Relaxed structures from a DFT study of Rh(CH2CHCH)(CO)2 adsorbed on Al/Rh-terminated RhAl(110)

They can include metastable forms and reference structures, such as a clean host or a free molecule. Learned potentials proposed many of the starting structures, and made any amorphous part.

A slab (Al32C5H4O2Rh33), relaxed in rev-vdW-DF2 with the first 32 atoms held:
76
Lattice="10.3569 0 0 -3.4523 9.7646 0 0 0 25" pbc="T T F"
Rh 0.863 1.221 6
Al 3.452 1.221 6
Rh 6.042 1.221 6
Al 8.631 1.221 6
Al 0 3.662 6
Rh 2.589 3.662 6
Al 5.178 3.662 6
Rh 7.768 3.662 6
Rh -0.863 6.103 6
Al 1.726 6.103 6
Rh 4.315 6.103 6
Al 6.905 6.103 6
Al -1.726 8.544 6
Rh 0.863 8.544 6
Al 3.452 8.544 6
Rh 6.042 8.544 6
Al 0 0 8.114
Rh 2.589 0 8.114
Al 5.178 0 8.114
Rh 7.768 0 8.114
Rh -0.863 2.441 8.114
Al 1.726 2.441 8.114
Rh 4.315 2.441 8.114
Al 6.905 2.441 8.114
Al -1.726 4.882 8.114
Rh 0.863 4.882 8.114
Al 3.452 4.882 8.114
Rh 6.042 4.882 8.114
Rh -2.589 7.324 8.114
Al 0 7.324 8.114
Rh 2.589 7.324 8.114
Al 5.179 7.324 8.114
Rh 0.872 1.217 10.174
Rh 6.019 1.244 10.196
Al 8.642 1.235 10.233
Rh 2.608 3.631 10.203
Al -0.018 3.657 10.228
Rh 7.724 3.702 10.211
Rh -0.873 6.108 10.184
Rh 4.301 6.101 10.204
Al -1.716 8.544 10.243
Rh 0.91 8.512 10.218
Rh 6.049 8.545 10.18
Al 3.471 8.554 10.245
Al 3.452 1.203 10.261
Al 5.168 3.665 10.282
Al 1.709 6.085 10.251
Al 6.907 6.12 10.261
Rh 7.787 0.032 12.226
Rh -0.855 2.456 12.241
Rh 0.807 4.857 12.23
Rh -0.862 9.744 12.245
Al 3.314 4.819 12.333
Rh -2.557 7.334 12.265
Al 5.263 7.381 12.335
Al 5.174 0.011 12.363
Al 1.7 2.406 12.424
Rh 4.345 2.401 12.415
Al 6.974 2.428 12.377
Rh 5.978 4.877 12.397
Al -0.006 7.306 12.445
Rh 2.603 7.384 12.416
Al 0.016 0.034 12.459
Al 8.6 4.876 12.473
Rh 4.208 5.947 14.255
C 2.938 7.677 14.362
C 5.281 3.055 14.526
C 5.633 4.468 14.452
C 3.987 2.474 14.599
H 6.111 2.383 14.809
H 3.142 3.116 14.852
H 3.911 1.456 14.987
H 6.503 4.716 15.078
O 2.701 8.403 15.257
C 3.295 5.425 15.827
O 2.726 5.079 16.766

A slab (Al32C5H4O2Rh33), relaxed in rev-vdW-DF2 with the first 32 atoms held:
76
Lattice="10.3569 0 0 -3.4523 9.7646 0 0 0 25" pbc="T T F"
Rh 0.863 1.221 6
Al 3.452 1.221 6
Rh 6.042 1.221 6
Al 8.631 1.221 6
Al 0 3.662 6
Rh 2.589 3.662 6
Al 5.178 3.662 6
Rh 7.768 3.662 6
Rh -0.863 6.103 6
Al 1.726 6.103 6
Rh 4.315 6.103 6
Al 6.905 6.103 6
Al -1.726 8.544 6
Rh 0.863 8.544 6
Al 3.452 8.544 6
Rh 6.042 8.544 6
Al 0 0 8.114
Rh 2.589 0 8.114
Al 5.178 0 8.114
Rh 7.768 0 8.114
Rh -0.863 2.441 8.114
Al 1.726 2.441 8.114
Rh 4.315 2.441 8.114
Al 6.905 2.441 8.114
Al -1.726 4.882 8.114
Rh 0.863 4.882 8.114
Al 3.452 4.882 8.114
Rh 6.042 4.882 8.114
Rh -2.589 7.324 8.114
Al 0 7.324 8.114
Rh 2.589 7.324 8.114
Al 5.179 7.324 8.114
Al 3.463 1.23 10.229
Rh 6.073 1.197 10.208
Rh 0.84 1.25 10.194
Rh 7.804 3.64 10.228
Rh 2.583 3.67 10.172
Al 5.179 3.66 10.237
Rh -0.901 6.124 10.211
Al 1.713 6.098 10.249
Rh 4.309 6.103 10.171
Al -1.711 8.537 10.25
Rh 0.864 8.538 10.182
Rh 6.026 8.546 10.2
Al 8.626 1.224 10.258
Al 0 3.679 10.277
Al 6.907 6.098 10.271
Al 3.434 8.532 10.253
Rh 2.629 0.026 12.229
Rh 4.307 2.458 12.239
Rh 6.012 4.881 12.246
Al -3.374 9.727 12.203
Rh 0.854 4.897 12.261
Rh 2.568 7.308 12.253
Al 5.143 7.299 12.321
Al 5.146 0.017 12.426
Rh 7.692 0.003 12.417
Al 1.756 2.489 12.38
Al 6.833 2.481 12.427
Al -1.736 4.91 12.447
Rh -2.581 7.336 12.42
Rh 9.457 2.443 12.474
Al 3.437 4.876 12.475
Al -0.007 7.326 12.47
Rh 9.643 0.343 14.372
C 7.114 7.784 14.358
C 4.178 9.635 14.404
H 1.984 0.274 14.524
C 9.46 2.388 14.492
H 6.412 7.022 14.733
C 1.232 0.133 15.321
C -2.902 8.657 15.426
O 3.548 9.457 15.381
O -0.997 3.047 15.461
H 1.411 0.722 16.223
H 7.04 8.395 16.409

A slab (Al32C5H4O2Rh33), relaxed in rev-vdW-DF2 with the first 32 atoms held:
76
Lattice="10.3569 0 0 -3.4523 9.7646 0 0 0 25" pbc="T T F"
Rh 0.863 1.221 6
Al 3.452 1.221 6
Rh 6.042 1.221 6
Al 8.631 1.221 6
Al 0 3.662 6
Rh 2.589 3.662 6
Al 5.178 3.662 6
Rh 7.768 3.662 6
Rh -0.863 6.103 6
Al 1.726 6.103 6
Rh 4.315 6.103 6
Al 6.905 6.103 6
Al -1.726 8.544 6
Rh 0.863 8.544 6
Al 3.452 8.544 6
Rh 6.042 8.544 6
Al 0 0 8.114
Rh 2.589 0 8.114
Al 5.178 0 8.114
Rh 7.768 0 8.114
Rh -0.863 2.441 8.114
Al 1.726 2.441 8.114
Rh 4.315 2.441 8.114
Al 6.905 2.441 8.114
Al -1.726 4.882 8.114
Rh 0.863 4.882 8.114
Al 3.452 4.882 8.114
Rh 6.042 4.882 8.114
Rh -2.589 7.324 8.114
Al 0 7.324 8.114
Rh 2.589 7.324 8.114
Al 5.179 7.324 8.114
Rh 0.831 1.226 10.192
Rh 5.997 1.253 10.222
Rh 7.795 3.641 10.207
Rh 2.596 3.663 10.195
Rh -0.816 6.075 10.205
Rh 4.319 6.109 10.184
Al 6.914 6.112 10.237
Al -1.725 8.527 10.233
Rh 0.867 8.539 10.18
Rh 6.035 8.55 10.175
Al 3.452 8.555 10.24
Al 3.446 1.205 10.256
Al 8.612 1.216 10.265
Al -0.004 3.647 10.272
Al 5.181 3.676 10.259
Al 1.742 6.113 10.259
Rh 7.749 0.001 12.248
Rh 6.064 4.9 12.241
Rh -2.586 7.334 12.241
Rh -0.876 9.715 12.236
Al 1.713 2.339 12.267
Rh 2.587 7.359 12.253
Rh 4.32 2.421 12.425
Al 6.897 2.442 12.407
Rh 9.459 2.46 12.423
Rh 0.865 4.82 12.369
Al 8.597 4.941 12.38
Al 3.511 4.999 12.382
Al 1.716 9.74 12.432
Al 6.885 9.739 12.418
Al -0.002 7.301 12.46
Al 5.202 7.357 12.457
Rh 2.66 3.701 14.246
C 0.681 4.385 14.421
C 4.176 2.338 14.473
C -0.454 3.478 14.539
C -0.432 2.06 14.574
H 0.532 1.57 14.745
H -1.386 3.95 14.89
H 9.068 1.55 15.02
H 0.547 5.285 15.035
O 4.666 1.744 15.363
C 3.034 4.59 15.882
O 3.26 5.195 16.835

A slab (Al32C5H4O2Rh33), relaxed in rev-vdW-DF2 with the first 32 atoms held:
76
Lattice="10.3569 0 0 -3.4523 9.7646 0 0 0 25" pbc="T T F"
Rh 0.863 1.221 6
Al 3.452 1.221 6
Rh 6.042 1.221 6
Al 8.631 1.221 6
Al 0 3.662 6
Rh 2.589 3.662 6
Al 5.178 3.662 6
Rh 7.768 3.662 6
Rh -0.863 6.103 6
Al 1.726 6.103 6
Rh 4.315 6.103 6
Al 6.905 6.103 6
Al -1.726 8.544 6
Rh 0.863 8.544 6
Al 3.452 8.544 6
Rh 6.042 8.544 6
Al 0 0 8.114
Rh 2.589 0 8.114
Al 5.178 0 8.114
Rh 7.768 0 8.114
Rh -0.863 2.441 8.114
Al 1.726 2.441 8.114
Rh 4.315 2.441 8.114
Al 6.905 2.441 8.114
Al -1.726 4.882 8.114
Rh 0.863 4.882 8.114
Al 3.452 4.882 8.114
Rh 6.042 4.882 8.114
Rh -2.589 7.324 8.114
Al 0 7.324 8.114
Rh 2.589 7.324 8.114
Al 5.179 7.324 8.114
Rh 0.859 1.226 10.178
Al 3.452 1.217 10.236
Rh 6.073 1.2 10.202
Al -0.005 3.668 10.244
Rh 2.583 3.671 10.189
Al 5.168 3.655 10.248
Rh 7.742 3.684 10.193
Rh -0.863 6.101 10.179
Rh 4.313 6.108 10.209
Rh 0.888 8.526 10.203
Al -1.724 8.551 10.229
Rh 6.004 8.565 10.214
Al 8.637 1.238 10.253
Al 1.722 6.098 10.252
Al 6.904 6.106 10.256
Al 3.443 8.527 10.263
Rh 2.578 0.004 12.246
Rh 4.298 2.409 12.231
Rh -0.854 2.464 12.246
Rh -2.56 7.347 12.231
Rh 6.014 4.843 12.333
Rh 0.832 4.893 12.257
Al 0.036 0.026 12.393
Rh 7.747 0.045 12.411
Al 1.726 2.438 12.445
Al 6.893 2.464 12.38
Al 3.446 4.843 12.404
Al 8.615 4.894 12.434
Al -0.028 7.344 12.424
Rh 2.537 7.318 12.354
Al 5.269 7.304 12.383
Al 1.669 9.759 12.434
C 2.948 6.166 14.12
C 7.581 0.254 14.406
C 5.328 5.032 14.405
Rh 4.207 7.979 14.504
H 2.041 6.198 14.735
H 5.219 3.994 14.767
H 6.231 5.432 14.889
C 4.098 5.777 14.873
O 7.441 1.084 15.233
C 5.597 8.043 15.776
H 3.884 5.582 15.935
O 6.498 8.011 16.495
